Relaxed crystal structures

BaAlSn (P-6m2), relaxed in r2SCAN:
{"group": "P-6m2", "cell": {"a": 4.646, "c": 5.225}, "sites": [["Ba", "1a", 0, 0, 0], ["Al", "1d", "1/3", "2/3", 0.5], ["Sn", "1f", "2/3", "1/3", 0.5]]}

CaGaSi (P-6m2), relaxed in r2SCAN:
{"group": "P-6m2", "cell": {"a": 4.112, "c": 4.383}, "sites": [["Ca", "1a", 0, 0, 0], ["Ga", "1d", "1/3", "2/3", 0.5], ["Si", "1f", "2/3", "1/3", 0.5]]}

CaAlSi (I41md), relaxed in r2SCAN:
{"group": "I4_1md", "cell": {"a": 4.247, "c": 14.642}, "sites": [["Ca", "4a", 0, 0, 0], ["Al", "4a", 0, 0, 0.4175], ["Si", "4a", 0, 0, 0.5832]]}

CaAlSi (P63/mmc), relaxed in r2SCAN:
{"group": "P6_3/mmc", "cell": {"a": 4.183, "c": 8.862}, "sites": [["Ca", "2a", 0, 0, 0], ["Al", "2c", "1/3", "2/3", 0.25], ["Si", "2d", "1/3", "2/3", 0.75]]}

CaGaGe (P63/mmc), relaxed in r2SCAN:
{"group": "P6_3/mmc", "cell": {"a": 4.185, "c": 17.504}, "sites": [["Ca", "2a", 0, 0, 0], ["Ca", "2b", 0, 0, 0.25], ["Ga", "4f", "1/3", "2/3", 0.1519], ["Ge", "4f", "1/3", "2/3", 0.6112]]}

MgGaGe (P4/nmm), relaxed in r2SCAN:
{"group": "P4/nmm", "origin": 2, "cell": {"a": 4.258, "c": 6.546}, "sites": [["Mg", "2c", 0.25, 0.25, 0.66], ["Ga", "2a", 0.75, 0.25, 0], ["Ge", "2c", 0.25, 0.25, 0.2472]]}

NaGaGe (P4/nmm), relaxed in r2SCAN:
{"group": "P4/nmm", "origin": 2, "cell": {"a": 4.193, "c": 7.311}, "sites": [["Na", "2c", 0.25, 0.25, 0.6463], ["Ga", "2a", 0.75, 0.25, 0], ["Ge", "2c", 0.25, 0.25, 0.2184]]}

SrGaSi (P-6m2), relaxed in r2SCAN:
{"group": "P-6m2", "cell": {"a": 4.18, "c": 4.73}, "sites": [["Sr", "1a", 0, 0, 0], ["Ga", "1d", "1/3", "2/3", 0.5], ["Si", "1f", "2/3", "1/3", 0.5]]}

CaSiB (P-6m2), relaxed in r2SCAN:
{"group": "P-6m2", "cell": {"a": 3.55, "c": 4.364}, "sites": [["Ca", "1a", 0, 0, 0], ["B", "1d", "1/3", "2/3", 0.5], ["Si", "1f", "2/3", "1/3", 0.5]]}

CaSiB (Immm), relaxed in r2SCAN:
{"group": "Immm", "cell": {"a": 3.543, "b": 6.238, "c": 8.75}, "sites": [["Ca", "4j", 0.5, 0, 0.2515], ["B", "4g", 0, 0.1386, 0], ["Si", "4h", 0, 0.1916, 0.5]]}

CaSiB (P63/mmc), relaxed in r2SCAN:
{"group": "P6_3/mmc", "cell": {"a": 3.549, "c": 8.745}, "sites": [["Ca", "2a", 0, 0, 0], ["B", "2c", "1/3", "2/3", 0.25], ["Si", "2d", "1/3", "2/3", 0.75]]}

CaGeB (P-6m2), relaxed in r2SCAN:
{"group": "P-6m2", "cell": {"a": 3.63, "c": 4.355}, "sites": [["Ca", "1a", 0, 0, 0], ["B", "1d", "1/3", "2/3", 0.5], ["Ge", "1f", "2/3", "1/3", 0.5]]}
